Relaxed point defects in NaTaTe2 (P63/mmc)

Each is one defect in a periodic cell, named by the atoms that it adds and removes. Nearby atoms may have rearranged, and its site needn't be the most stable one. Unless it was free, the lattice is the bulk crystal's, which may come from another functional.

One Ta vacancy (Na14Ta13Te28, charge +1), relaxed in r2SCAN+rVV10:
55
Lattice="7.5564 6.544 0 -1.8891 9.816 0 0 0 16.0516" pbc="T T T"
Na 5.663 16.354 0.085
Te 1.885 5.455 2.136
Te -0.004 2.257 2.245
Te 5.655 12.118 2.248
Te 5.611 5.419 2.283
Te 0.046 8.696 2.259
Te 3.899 8.693 2.282
Te 1.807 11.926 2.274
Ta 1.87 3.411 4.011
Ta 3.648 6.441 4.015
Ta 0.13 6.507 4.01
Ta 1.96 9.705 4.01
Ta 5.751 9.975 4.011
Ta 3.649 13.071 4.012
Te 3.898 8.695 5.742
Te 1.805 11.924 5.747
Te -0.004 2.249 5.769
Te 5.603 5.416 5.753
Te 0.043 8.696 5.758
Te 5.655 12.117 5.774
Te 1.88 5.456 5.887
Na 5.663 16.354 7.938
Na 1.903 9.739 8.021
Na 5.717 9.859 8.04
Na 3.712 13.116 8.032
Na 1.839 3.24 8.066
Na 3.836 6.518 8.06
Na -0.002 6.61 8.071
Te 0 4.374 10.294
Te 3.766 4.351 10.291
Te 1.905 7.627 10.292
Te 5.687 7.64 10.274
Te 0.002 10.886 10.268
Te 3.776 10.907 10.278
Te 5.652 14.186 10.272
Ta 1.877 3.237 12.036
Ta 3.803 6.536 12.036
Ta -0.018 6.557 12.035
Ta -1.888 9.811 12.036
Ta 1.886 9.811 12.036
Ta 5.661 9.814 12.037
Ta 3.775 13.083 12.036
Te 0 4.375 13.778
Te 3.767 4.35 13.782
Te 1.903 7.626 13.779
Te 5.686 7.639 13.799
Te 0.002 10.885 13.803
Te 3.774 10.908 13.795
Te 5.654 14.185 13.8
Na 1.839 3.24 16.003
Na 3.839 6.517 16.016
Na 0 6.608 16.002
Na 1.904 9.736 16.049
Na 5.714 9.86 16.03
Na 3.717 13.121 16.044

One Ta vacancy (Na14Ta13Te28, charge -1), loosely relaxed in r2SCAN+rVV10:
55
Lattice="7.5564 6.544 0 -1.8891 9.816 0 0 0 16.0516" pbc="T T T"
Na 5.735 9.872 0.033
Na 1.911 9.731 0.056
Na 3.692 13.112 0.058
Na 7.551 6.542 0.167
Te 1.872 5.473 1.95
Te 0.013 2.268 2.273
Te 5.594 5.421 2.3
Te 0.051 8.678 2.273
Te 3.907 8.662 2.287
Te 1.771 11.925 2.317
Te 5.683 12.122 2.27
Ta 1.86 3.629 4.01
Ta 3.493 6.33 4.01
Ta 0.291 6.412 4.011
Ta 1.967 9.666 4.011
Ta 5.742 9.968 4.011
Ta 3.66 13.061 4.01
Te 0.014 2.267 5.748
Te 5.595 5.421 5.719
Te 3.907 8.661 5.735
Te 1.771 11.925 5.705
Te 0.054 8.677 5.751
Te 5.683 12.123 5.752
Te 1.874 5.473 6.071
Na 7.551 6.542 7.851
Na 1.912 9.731 7.968
Na 5.735 9.873 7.987
Na 3.69 13.11 7.96
Na 1.831 3.202 8.066
Na 3.876 6.533 8.067
Na -0.035 6.63 8.09
Te -0.003 4.373 10.291
Te 3.767 4.351 10.282
Te 1.908 7.637 10.287
Te 5.694 7.647 10.271
Te 0.002 10.879 10.264
Te 3.775 10.909 10.26
Te 5.64 14.188 10.27
Ta 1.879 3.238 12.037
Ta 3.803 6.541 12.037
Ta -0.016 6.563 12.037
Ta -1.886 9.811 12.037
Ta 1.892 9.818 12.037
Ta 5.655 9.821 12.037
Ta 3.765 13.077 12.037
Te -0.004 4.374 13.783
Te 3.767 4.351 13.792
Te 1.907 7.638 13.787
Te 5.695 7.648 13.803
Te 0.003 10.879 13.811
Te 3.775 10.91 13.813
Te 5.64 14.188 13.804
Na 1.832 3.204 16.006
Na 3.876 6.533 16.007
Na -0.037 6.632 15.984

One Ta vacancy (Na14Ta13Te28, charge -3), loosely relaxed in r2SCAN+rVV10:
55
Lattice="7.5564 6.544 0 -1.8891 9.816 0 0 0 16.0516" pbc="T T T"
Na 1.822 3.225 0.044
Na 3.871 6.531 0.043
Na -0.007 6.624 0.019
Na 1.896 9.735 0.129
Na 5.769 9.868 0.091
Na 3.684 13.118 0.126
Na 5.661 16.344 0.244
Te 1.899 5.479 2.054
Te 5.674 12.103 2.235
Te 0.007 2.225 2.295
Te 5.597 5.419 2.328
Te 0.041 8.671 2.293
Te 3.907 8.719 2.252
Te 1.781 11.93 2.292
Ta 1.843 3.542 4.011
Ta 0.208 6.367 4.011
Ta 3.557 6.523 4.011
Ta 2.029 9.706 4.011
Ta 5.681 9.988 4.012
Ta 3.696 12.978 4.011
Te 0.007 2.224 5.727
Te 5.596 5.419 5.694
Te 0.042 8.671 5.73
Te 1.781 11.929 5.73
Te 3.906 8.718 5.771
Te 5.674 12.104 5.788
Te 1.899 5.479 5.969
Na 5.661 16.344 7.779
Na 1.896 9.735 7.893
Na 5.771 9.868 7.93
Na 3.684 13.117 7.896
Na 1.823 3.224 7.975
Na 3.871 6.531 7.98
Na -0.007 6.624 8.003
Te -0.005 4.37 10.288
Te 3.767 4.351 10.276
Te 1.902 7.639 10.279
Te 5.687 7.641 10.266
Te -0.006 10.882 10.255
Te 3.767 10.906 10.256
Te 5.647 14.185 10.264
Ta 1.878 3.237 12.036
Ta 3.794 6.539 12.036
Ta -0.013 6.562 12.036
Ta -1.888 9.809 12.037
Ta 1.881 9.819 12.036
Ta 5.649 9.817 12.036
Ta 3.766 13.077 12.036
Te -0.006 4.37 13.783
Te 3.767 4.351 13.796
Te 1.902 7.64 13.793
Te 5.686 7.641 13.806
Te -0.005 10.882 13.818
Te 3.767 10.906 13.816
Te 5.647 14.185 13.809

One Ta vacancy (Na14Ta13Te28, charge -2, atomic moments summing to 0.6 μB), loosely relaxed in r2SCAN+rVV10:
55
Lattice="7.5564 6.544 0 -1.8891 9.816 0 0 0 16.0516" pbc="T T T"
Na 1.908 9.73 0.088
Na 5.745 9.873 0.078
Na 3.69 13.112 0.092
Na 5.663 16.353 0.2
Te 1.884 5.472 1.977
Te 0.011 2.24 2.288
Te 5.591 5.426 2.307
Te 0.048 8.68 2.28
Te 3.905 8.678 2.273
Te 1.771 11.925 2.307
Te 5.681 12.123 2.264
Ta 1.842 3.599 4.011
Ta 0.296 6.405 4.01
Ta 3.505 6.407 4.011
Ta 1.997 9.677 4.011
Ta 5.707 9.977 4.011
Ta 3.662 13.036 4.01
Te 0.011 2.241 5.735
Te 5.593 5.426 5.712
Te 0.049 8.679 5.745
Te 3.906 8.678 5.749
Te 1.772 11.925 5.715
Te 5.681 12.123 5.757
Te 1.883 5.473 6.044
Na 5.661 16.353 7.822
Na 1.909 9.731 7.935
Na 5.744 9.874 7.945
Na 3.691 13.113 7.927
Na 1.827 3.204 8.026
Na 3.875 6.534 8.034
Na -0.028 6.632 8.053
Te 3.769 4.349 10.279
Te -0.006 4.371 10.286
Te 1.905 7.637 10.285
Te 5.694 7.644 10.269
Te 0 10.881 10.26
Te 3.775 10.908 10.257
Te 5.643 14.187 10.268
Ta 1.878 3.24 12.037
Ta 3.8 6.539 12.037
Ta -0.016 6.559 12.037
Ta -1.885 9.811 12.037
Ta 1.889 9.819 12.036
Ta 5.654 9.818 12.036
Ta 3.767 13.075 12.037
Te 3.768 4.35 13.794
Te -0.006 4.371 13.787
Te 1.904 7.638 13.788
Te 5.694 7.644 13.805
Te 0 10.881 13.813
Te 3.774 10.906 13.815
Te 5.643 14.188 13.806
Na 1.828 3.203 16.046
Na 3.874 6.535 16.038
Na -0.028 6.633 16.021

One Te vacancy (Na14Ta14Te27, charge -2), loosely relaxed in r2SCAN+rVV10:
55
Lattice="7.5564 6.544 0 -1.8891 9.816 0 0 0 16.0516" pbc="T T T"
Na 3.777 6.546 0.038
Na -0.007 6.568 0.04
Na 0.006 0.183 0.127
Na 1.725 3.212 0.127
Na 5.783 9.725 0.108
Na 1.911 9.816 0.065
Na 3.78 13.091 0.084
Te 1.893 5.412 2.229
Te 5.744 5.542 2.225
Te -0.062 8.759 2.228
Te 3.866 8.753 2.244
Te 5.704 11.907 2.228
Te 1.749 12.041 2.237
Ta 6.091 9.607 3.94
Ta 3.774 13.127 3.934
Ta 0.031 0.334 3.993
Ta 1.5 3.15 3.974
Ta 0.015 6.513 3.975
Ta 3.842 6.56 3.978
Ta 1.813 9.826 3.963
Te 1.812 12.068 5.636
Te 1.918 5.395 5.714
Te 5.759 5.469 5.688
Te -0.04 8.724 5.715
Te 3.851 8.794 5.651
Te 5.65 11.909 5.669
Te 0.005 2.172 6.098
Na -0.023 6.516 7.929
Na 3.816 6.571 7.917
Na 1.883 9.831 7.904
Na 3.789 13.076 7.926
Na 1.957 3.31 8.061
Na 5.595 9.855 8.058
Na 5.679 16.271 8.073
Te -0.002 4.367 10.278
Te 3.793 4.367 10.294
Te 1.881 7.632 10.281
Te 5.659 7.629 10.283
Te 0.009 10.899 10.278
Te 3.76 10.913 10.294
Te 5.661 14.154 10.296
Ta -1.885 9.815 12.048
Ta 5.672 9.816 12.05
Ta 1.876 3.263 12.05
Ta -0.011 6.535 12.058
Ta 3.764 6.536 12.058
Ta 1.884 9.811 12.054
Ta 3.774 13.075 12.07
Te -0.006 4.353 13.824
Te 3.764 4.351 13.827
Te 1.882 7.638 13.817
Te 5.673 7.635 13.81
Te -0.002 10.908 13.821
Te 3.786 10.895 13.835
Te 5.658 14.191 13.831

One Te vacancy (Na14Ta14Te27, charge -1, atomic moments summing to 0.5 μB), loosely relaxed in r2SCAN+rVV10:
55
Lattice="7.5564 6.544 0 -1.8891 9.816 0 0 0 16.0516" pbc="T T T"
Na 3.772 6.529 0.029
Na -0.006 6.568 0.03
Na 1.918 9.812 0.042
Na 0.014 0.137 0.08
Na 1.77 3.241 0.076
Na 5.756 9.757 0.071
Na 3.781 13.086 0.072
Te 1.874 5.409 2.237
Te 5.745 5.536 2.227
Te 3.87 8.737 2.238
Te -0.051 8.773 2.235
Te 5.707 11.908 2.241
Te 1.754 12.022 2.231
Ta 3.765 13.113 3.943
Ta 0.029 0.325 3.999
Ta 1.554 3.142 3.99
Ta 0.01 6.531 3.981
Ta 3.832 6.551 3.98
Ta 6.002 9.636 3.977
Ta 1.849 9.821 3.965
Te 1.907 5.402 5.713
Te 5.753 5.468 5.693
Te -0.038 8.739 5.718
Te 3.836 8.768 5.681
Te 5.652 11.926 5.679
Te 1.82 12.047 5.657
Te 0.001 2.18 6.058
Na -0.01 6.518 7.945
Na 3.811 6.564 7.938
Na 1.88 9.832 7.938
Na 3.784 13.08 7.943
Na 1.943 3.31 8.071
Na 5.604 9.849 8.071
Na 5.676 16.288 8.079
Te -0.003 4.369 10.285
Te 3.795 4.368 10.292
Te 1.884 7.632 10.281
Te 5.66 7.629 10.286
Te 0.007 10.902 10.283
Te 3.763 10.915 10.293
Te 5.662 14.158 10.293
Ta 1.883 3.269 12.047
Ta 5.662 9.813 12.046
Ta 5.667 16.354 12.047
Ta -0.009 6.54 12.057
Ta 3.769 6.538 12.057
Ta 1.885 9.81 12.053
Ta 3.775 13.08 12.064
Te -0.006 4.355 13.812
Te 3.772 4.353 13.822
Te 1.885 7.636 13.815
Te 5.673 7.637 13.809
Te -0.001 10.911 13.811
Te 3.785 10.9 13.825
Te 5.66 14.187 13.826

One Te vacancy (Na14Ta14Te27, charge -3, atomic moments summing to 0.6 μB), loosely relaxed in r2SCAN+rVV10:
55
Lattice="7.5564 6.544 0 -1.8891 9.816 0 0 0 16.0516" pbc="T T T"
Na -0.015 6.576 0.04
Na 3.78 6.565 0.038
Na 0.004 0.211 0.149
Na 5.814 9.731 0.125
Na 1.918 9.819 0.087
Na 3.761 13.082 0.093
Na 1.716 3.217 0.155
Te 1.901 5.444 2.22
Te 5.735 5.532 2.224
Te -0.073 8.763 2.225
Te 3.887 8.761 2.244
Te 5.712 11.921 2.221
Te 1.745 12.032 2.251
Ta 6.143 9.633 3.921
Ta 3.784 13.125 3.943
Ta 0.005 0.265 4.018
Ta 1.476 3.209 3.96
Ta 0.018 6.533 3.975
Ta 3.85 6.563 3.987
Ta 1.812 9.789 3.967
Te 1.811 12.046 5.628
Te 1.922 5.411 5.714
Te 5.744 5.448 5.709
Te -0.041 8.713 5.738
Te 3.857 8.801 5.654
Te 5.655 11.905 5.666
Te 0.019 2.15 6.08
Na -0.025 6.513 7.918
Na 3.808 6.597 7.904
Na 1.889 9.832 7.884
Na 3.779 13.052 7.912
Na 1.962 3.307 8.036
Na 5.607 9.834 8.041
Na 5.675 16.263 8.071
Te 0 4.362 10.264
Te 3.783 4.368 10.293
Te 1.874 7.637 10.277
Te 5.663 7.625 10.286
Te 0.01 10.905 10.262
Te 3.767 10.901 10.288
Te 5.648 14.153 10.302
Ta -1.859 9.83 12.049
Ta 1.864 3.253 12.052
Ta -0.011 6.528 12.053
Ta 3.748 6.541 12.053
Ta 1.88 9.825 12.05
Ta 5.687 9.823 12.05
Ta 3.756 13.054 12.069
Te -0.004 4.356 13.832
Te 3.753 4.357 13.825
Te 1.87 7.645 13.818
Te 5.674 7.632 13.803
Te -0.001 10.909 13.839
Te 3.79 10.885 13.844
Te 5.647 14.189 13.824

One Te vacancy (Na14Ta14Te27, charge +1, atomic moments summing to 0.7 μB), loosely relaxed in r2SCAN+rVV10:
55
Lattice="7.5564 6.544 0 -1.8891 9.816 0 0 0 16.0516" pbc="T T T"
Na 1.834 3.266 0.002
Na 0.001 6.565 0.006
Na 3.782 13.087 0.036
Te 1.869 5.402 2.243
Te 5.74 5.554 2.242
Te 3.871 8.729 2.231
Te -0.053 8.794 2.243
Te 1.758 11.994 2.234
Te 5.716 11.899 2.26
Ta 3.758 13.117 3.945
Ta 0.023 0.305 4.017
Ta 1.635 3.144 4.005
Ta 0.02 6.541 3.985
Ta 3.805 6.564 3.988
Ta 5.922 9.649 4.01
Ta 1.869 9.8 3.973
Te 1.899 5.407 5.72
Te 5.736 5.478 5.696
Te -0.041 8.743 5.722
Te 3.822 8.751 5.717
Te 5.652 11.941 5.679
Te 1.839 12.03 5.676
Te 0.004 2.197 6.012
Na -0.004 6.525 7.998
Na 3.793 6.544 8.001
Na 1.878 9.829 8.002
Na 3.784 13.087 7.998
Na 1.935 3.305 8.096
Na 5.616 9.848 8.097
Na 5.673 16.306 8.094
Te 0.002 4.37 10.29
Te 3.793 4.369 10.294
Te 1.889 7.633 10.285
Te 5.663 7.63 10.288
Te 0.006 10.904 10.288
Te 3.762 10.916 10.294
Te 5.669 14.163 10.29
Ta 1.886 3.269 12.045
Ta 1.882 9.807 12.049
Ta 5.662 9.815 12.041
Ta 5.665 16.351 12.045
Ta -0.005 6.542 12.053
Ta 3.775 6.539 12.052
Ta 3.78 13.087 12.054
Te -0.001 4.357 13.805
Te 3.779 4.357 13.812
Te 1.888 7.634 13.809
Te 5.673 7.641 13.803
Te -0.005 10.91 13.805
Te 3.78 10.908 13.806
Te 5.667 14.18 13.816
Na 0.001 0.053 16.047
Na 3.774 6.527 16.047
Na 1.908 9.807 16.046
Na 5.702 9.793 16.047

One interstitial Ta atom (Na14Ta15Te28, charge +1), relaxed in r2SCAN+rVV10:
57
Lattice="7.5564 6.544 0 -1.8891 9.816 0 0 0 16.0516" pbc="T T T"
Te 5.54 5.366 2.089
Te 1.923 5.66 2.095
Te 3.968 8.671 2.095
Te 0.041 2.245 2.27
Te -0.038 8.721 2.275
Te 1.949 11.979 2.282
Te 5.711 12.023 2.259
Ta 1.974 3.762 4.011
Ta 7.107 6.418 4.012
Ta 0.094 6.535 4.013
Ta 3.835 6.572 4.01
Ta 2.288 9.561 4.01
Ta 5.662 9.816 4.011
Ta 0.017 10.923 4.011
Ta 3.817 13.155 4.011
Te -0.041 8.725 5.749
Te 1.947 11.98 5.74
Te 0.041 2.244 5.754
Te 5.71 12.022 5.762
Te 5.536 5.365 5.934
Te 1.926 5.659 5.928
Te 3.966 8.671 5.925
Na 1.896 9.797 8.043
Na 0.001 0.017 8.053
Na 1.934 3.297 8.05
Na -0.023 6.596 8.111
Na 5.745 9.865 8.117
Na 3.796 13.026 8.11
Na 3.804 6.56 8.204
Te 0.035 4.382 10.285
Te 3.799 4.36 10.29
Te 1.902 7.655 10.292
Te 5.707 7.652 10.292
Te 0.024 10.913 10.268
Te 3.8 10.901 10.284
Te 5.676 14.19 10.283
Ta 1.908 3.262 12.036
Ta 0.007 6.558 12.038
Ta 3.8 6.55 12.038
Ta -1.855 9.822 12.037
Ta 1.898 9.83 12.038
Ta 5.698 9.831 12.038
Ta 3.795 13.08 12.038
Te 0.038 4.38 13.79
Te 3.798 4.36 13.784
Te 1.901 7.654 13.784
Te 5.708 7.652 13.784
Te 0.023 10.914 13.807
Te 3.799 10.901 13.792
Te 5.675 14.191 13.792
Na 3.806 6.557 15.871
Na 0.003 0.015 16.021
Na 1.939 3.293 16.024
Na -0.027 6.59 15.962
Na 1.896 9.794 16.034
Na 5.747 9.865 15.955
Na 3.797 13.028 15.967

One interstitial Ta atom (Na14Ta15Te28, charge +3), relaxed in r2SCAN+rVV10:
57
Lattice="7.5564 6.544 0 -1.8891 9.816 0 0 0 16.0516" pbc="T T T"
Na -0.02 6.556 0.012
Na 0.006 0.046 0.131
Na 3.825 6.515 0.103
Na 5.64 9.782 0.122
Na 1.475 3.553 0.206
Na 1.898 9.325 0.219
Na 4.182 13.353 0.199
Te 1.881 11.99 1.921
Te -0.017 2.179 2.31
Te 1.888 5.526 2.287
Te 5.665 5.502 2.307
Te -0.044 8.694 2.316
Te 3.82 8.698 2.32
Te 5.699 11.988 2.297
Ta 1.976 3.282 3.948
Ta 1.901 9.9 3.949
Ta 3.7 13.078 3.956
Ta 0 0.024 4.06
Ta 0.01 6.53 4.069
Ta 3.773 6.518 4.062
Ta 5.677 9.842 4.055
Te 1.882 12.006 5.733
Te 0.056 2.22 5.78
Te 1.883 5.409 5.796
Te 5.673 5.422 5.788
Te 3.758 8.742 5.773
Te 0.042 8.752 5.766
Te 5.609 12.028 5.777
Na 1.908 3.255 8.046
Na -0.013 6.541 8.002
Na 3.759 6.541 7.993
Na -1.857 9.801 7.996
Na 1.895 9.832 8.013
Na 5.68 9.834 7.989
Na 3.75 13.085 8.031
Te 5.666 7.632 10.232
Te 0.032 4.339 10.319
Te 3.778 4.363 10.308
Te 1.871 7.657 10.298
Te 0.021 10.892 10.323
Te 3.761 10.894 10.304
Te 5.637 14.136 10.305
Ta 0.005 6.53 12.043
Ta 7.489 6.516 12.017
Ta 3.784 6.603 12.03
Ta 5.682 9.765 12.03
Ta 1.948 3.241 12.101
Ta 1.902 9.824 12.108
Ta 3.716 13.047 12.092
Te 0.001 4.354 13.787
Te 3.786 4.529 13.809
Te 1.879 7.613 13.809
Te 5.672 7.631 13.815
Te -0.159 10.784 13.832
Te 3.921 10.805 13.844
Te 5.662 14.166 13.781
Ta 1.865 11.993 14.902

One interstitial Ta atom (Na14Ta15Te28, charge -1), loosely relaxed in r2SCAN+rVV10:
57
Lattice="7.5564 6.544 0 -1.8891 9.816 0 0 0 16.0516" pbc="T T T"
Na 1.954 9.7 0.04
Na 5.658 16.311 0.145
Te 1.817 5.508 1.942
Te 5.654 12.123 2.103
Te 0.015 2.35 2.172
Te 0.108 8.619 2.235
Te 4.057 8.577 2.198
Te 5.547 5.271 2.262
Te 1.746 11.858 2.264
Ta 1.843 3.674 3.979
Ta 0.12 6.365 3.98
Ta 3.459 6.358 3.978
Ta 6.043 7.41 3.98
Ta 2.209 9.565 3.98
Ta 5.702 10.155 3.976
Ta -0.318 10.729 3.981
Ta 3.697 12.841 3.978
Te 5.54 5.268 5.698
Te 0.115 8.617 5.727
Te 1.746 11.859 5.697
Te 0.013 2.357 5.787
Te 4.058 8.578 5.76
Te 5.652 12.122 5.853
Te 1.819 5.509 6.016
Na 5.656 16.318 7.758
Na 1.954 9.705 7.923
Na 3.862 6.489 8.037
Na 5.698 9.861 8.037
Na 3.676 13.048 7.985
Na 1.896 3.217 8.052
Na -0.038 6.611 8.088
Te 5.706 7.613 10.239
Te 0.001 10.849 10.223
Te 3.773 10.875 10.241
Te 5.649 14.169 10.241
Te 0.005 4.349 10.263
Te 3.77 4.33 10.261
Te 1.913 7.618 10.254
Ta 1.883 3.203 12.005
Ta -0.006 6.54 12.005
Ta 3.808 6.525 12.004
Ta -1.876 9.787 12.006
Ta 1.882 9.794 12.005
Ta 5.663 9.786 12.007
Ta 3.776 13.053 12.002
Te 0.007 4.348 13.75
Te 3.774 4.331 13.747
Te 1.914 7.617 13.755
Te 5.703 7.611 13.772
Te 0.002 10.852 13.788
Te 3.772 10.881 13.768
Te 5.648 14.165 13.769
Na -0.035 6.614 15.923
Na 1.903 3.218 15.961
Na 3.863 6.486 15.976
Na 5.697 9.865 15.977
Na 3.675 13.047 16.026

One interstitial Ta atom (Na14Ta15Te28, charge -3), loosely relaxed in r2SCAN+rVV10:
57
Lattice="7.5564 6.544 0 -1.8891 9.816 0 0 0 16.0516" pbc="T T T"
Na 0.029 0.121 0.03
Na 2.001 3.217 0.045
Na 5.74 9.932 0.029
Na 3.837 12.94 0.04
Na -0.127 6.553 0.054
Te 5.564 5.463 1.91
Te 3.8 8.658 1.933
Te 1.965 5.566 1.961
Te 0.05 2.349 2.26
Te -0.091 8.688 2.252
Te 1.968 11.831 2.268
Te 5.651 12.005 2.416
Ta 2.373 3.807 4.001
Ta 0.428 6.534 3.999
Ta 3.857 6.642 4.001
Ta 6.753 6.724 4.003
Ta 2.128 9.23 3.999
Ta 5.416 9.353 4.002
Ta -0.085 10.894 3.999
Ta 3.459 13.546 4
Te 5.648 12.003 5.58
Te 0.051 2.348 5.742
Te -0.096 8.687 5.743
Te 1.968 11.83 5.731
Te 1.961 5.569 6.039
Te 5.558 5.46 6.093
Te 3.796 8.659 6.071
Na -0.131 6.555 7.945
Na 0.023 0.12 7.967
Na 2.003 3.22 7.954
Na 1.792 9.768 8.031
Na 5.742 9.932 7.967
Na 3.836 12.934 7.956
Na 3.772 6.55 8.232
Te 0.035 4.363 10.229
Te 5.655 14.168 10.231
Te 3.813 4.316 10.254
Te 1.85 7.62 10.289
Te 5.677 7.66 10.29
Te -0.007 10.91 10.285
Te 3.8 10.884 10.262
Ta 1.903 3.296 12.026
Ta -0.048 6.5 12.025
Ta 3.767 6.495 12.026
Ta 1.887 9.806 12.025
Ta 5.726 9.863 12.025
Ta 3.814 13.073 12.026
Ta 5.657 16.322 12.026
Te 3.813 4.317 13.797
Te 0.034 4.363 13.821
Te 1.849 7.62 13.762
Te 5.676 7.66 13.76
Te -0.005 10.91 13.766
Te 3.798 10.884 13.788
Te 5.656 14.167 13.82
Na 3.776 6.549 15.823
Na 1.796 9.767 16.021

One interstitial Ta atom (Na14Ta15Te28, charge +2, atomic moments summing to 0.6 μB), relaxed in r2SCAN+rVV10:
57
Lattice="7.5564 6.544 0 -1.8891 9.816 0 0 0 16.0516" pbc="T T T"
Na 0.001 6.554 0.033
Na -0.005 0.045 0.14
Na 3.809 6.519 0.128
Na 5.641 9.783 0.13
Na 1.494 3.518 0.236
Na 1.898 9.353 0.224
Na 4.176 13.333 0.229
Te 1.886 11.986 2.009
Te -0.03 2.159 2.325
Te 1.887 5.52 2.307
Te 5.659 5.497 2.32
Te -0.05 8.701 2.306
Te 3.816 8.707 2.321
Te 5.713 11.973 2.304
Ta 1.939 3.268 3.964
Ta 1.888 9.863 3.969
Ta 3.738 13.071 3.967
Ta 3.777 6.548 4.069
Ta -0.002 6.556 4.068
Ta -1.888 9.815 4.07
Ta 5.671 9.825 4.066
Te 1.885 11.999 5.722
Te 0.036 2.199 5.79
Te 1.88 5.416 5.789
Te 5.66 5.419 5.795
Te 0.033 8.749 5.792
Te 3.754 8.747 5.792
Te 5.63 12.022 5.786
Na 1.908 3.253 8.005
Na 0 6.546 7.99
Na 3.744 6.545 7.971
Na -1.872 9.798 7.983
Na 1.898 9.845 8.002
Na 5.683 9.839 7.978
Na 3.752 13.073 8.004
Te 5.66 7.629 10.216
Te 0.044 4.346 10.305
Te 3.775 4.364 10.287
Te 1.87 7.672 10.295
Te 0.014 10.899 10.31
Te 3.772 10.899 10.304
Te 5.645 14.134 10.292
Ta 0.005 6.533 12.039
Ta 7.481 6.514 12.009
Ta 3.783 6.603 12.013
Ta 5.711 9.755 12.019
Ta 1.947 3.25 12.09
Ta 1.894 9.85 12.102
Ta 3.716 13.068 12.08
Te 0.016 4.355 13.791
Te 3.781 4.546 13.804
Te 1.881 7.631 13.797
Te 5.663 7.625 13.811
Te -0.179 10.794 13.823
Te 3.949 10.813 13.809
Te 5.662 14.166 13.785
Ta 1.889 11.998 14.861

One interstitial Ta atom (Na14Ta15Te28, charge -2, atomic moments summing to 0.6 μB), loosely relaxed in r2SCAN+rVV10:
57
Lattice="7.5564 6.544 0 -1.8891 9.816 0 0 0 16.0516" pbc="T T T"
Na 0.03 0.116 0.033
Na 1.985 3.225 0.032
Na -0.12 6.554 0.038
Na 5.74 9.923 0.023
Na 3.826 12.945 0.029
Te 5.56 5.454 1.929
Te 3.808 8.653 1.942
Te 1.969 5.573 1.974
Te 0.05 2.351 2.27
Te -0.094 8.685 2.255
Te 1.964 11.845 2.27
Te 5.654 12.002 2.413
Ta 2.339 3.796 4
Ta 0.408 6.536 3.999
Ta 3.834 6.639 4
Ta 6.78 6.703 4.002
Ta 2.134 9.239 4.001
Ta 5.417 9.398 4.001
Ta -0.07 10.89 4.001
Ta 3.506 13.509 3.999
Te 5.654 12.002 5.586
Te 0.05 2.351 5.734
Te -0.096 8.684 5.744
Te 1.965 11.845 5.728
Te 1.967 5.574 6.024
Te 5.556 5.452 6.072
Te 3.808 8.653 6.06
Na 0.024 0.114 7.964
Na 1.988 3.229 7.964
Na -0.122 6.556 7.959
Na 1.798 9.764 8.02
Na 5.741 9.925 7.978
Na 3.826 12.943 7.97
Na 3.776 6.547 8.23
Te 5.654 14.172 10.247
Te 3.801 4.327 10.271
Te 0.023 4.365 10.25
Te 1.859 7.624 10.283
Te 5.688 7.655 10.281
Te 0.002 10.904 10.273
Te 3.79 10.883 10.262
Ta 1.895 3.27 12.025
Ta -0.033 6.525 12.026
Ta 3.778 6.523 12.026
Ta 1.889 9.803 12.025
Ta 5.696 9.838 12.026
Ta 3.799 13.063 12.025
Ta 5.669 16.337 12.025
Te 3.801 4.326 13.781
Te 0.023 4.363 13.8
Te 1.859 7.626 13.769
Te 5.69 7.655 13.769
Te 0.003 10.903 13.775
Te 3.79 10.884 13.788
Te 5.654 14.173 13.805
Na 3.781 6.547 15.823
Na 1.798 9.765 16.03

One interstitial Te atom (Na14Ta14Te29, charge +2), loosely relaxed in r2SCAN+rVV10:
57
Lattice="7.5564 6.544 0 -1.8891 9.816 0 0 0 16.0516" pbc="T T T"
Na 3.752 12.76 0.022
Na 3.418 6.699 0.06
Te -1.096 10.115 0.721
Te 1.906 11.995 2.308
Te 5.668 12.063 2.329
Te 1.927 5.4 2.369
Te 5.611 5.404 2.394
Te 3.886 8.786 2.364
Te -0.068 2.536 2.482
Te 0.43 8.464 2.53
Ta -1.689 9.883 3.84
Ta 2.006 3.269 4.148
Ta 3.762 6.589 4.11
Ta 3.778 13.016 4.13
Ta 0.004 6.388 4.187
Ta 2.047 9.933 4.163
Ta 5.597 9.997 4.205
Te 5.787 5.516 5.702
Te 0.018 2.154 5.788
Te 0.051 8.747 5.799
Te 1.956 5.435 5.917
Te 3.818 8.719 5.924
Te 1.927 12.035 5.97
Te 5.656 12.082 6.003
Na 1.867 3.246 8.087
Na 3.847 6.539 8.088
Na 0.051 6.602 8.098
Na -1.876 9.822 8.067
Na 1.889 9.825 8.105
Na 5.705 9.805 8.095
Na 3.784 13.19 8.106
Te 0.031 4.37 10.224
Te 3.783 4.378 10.249
Te -0.01 10.925 10.249
Te 3.789 10.943 10.236
Te 5.673 14.185 10.248
Te 1.913 7.654 10.255
Te 5.662 7.654 10.271
Ta 1.903 3.305 11.999
Ta 0.023 6.522 11.977
Ta 3.762 6.522 12.013
Ta 1.889 9.848 11.984
Ta 5.696 9.881 11.98
Ta 3.755 13.095 11.997
Ta 5.663 16.354 12.005
Te 1.87 7.665 13.742
Te 5.627 7.739 13.698
Te -0.005 10.917 13.701
Te 3.787 10.911 13.746
Te 5.71 14.121 13.698
Te 0.029 4.384 13.78
Te 3.784 4.367 13.825
Na 6.069 5.723 15.558
Na 1.865 3.204 16.031
Na -0.094 6.663 16.02
Na 5.766 9.74 16.005
Na 1.887 9.846 15.986
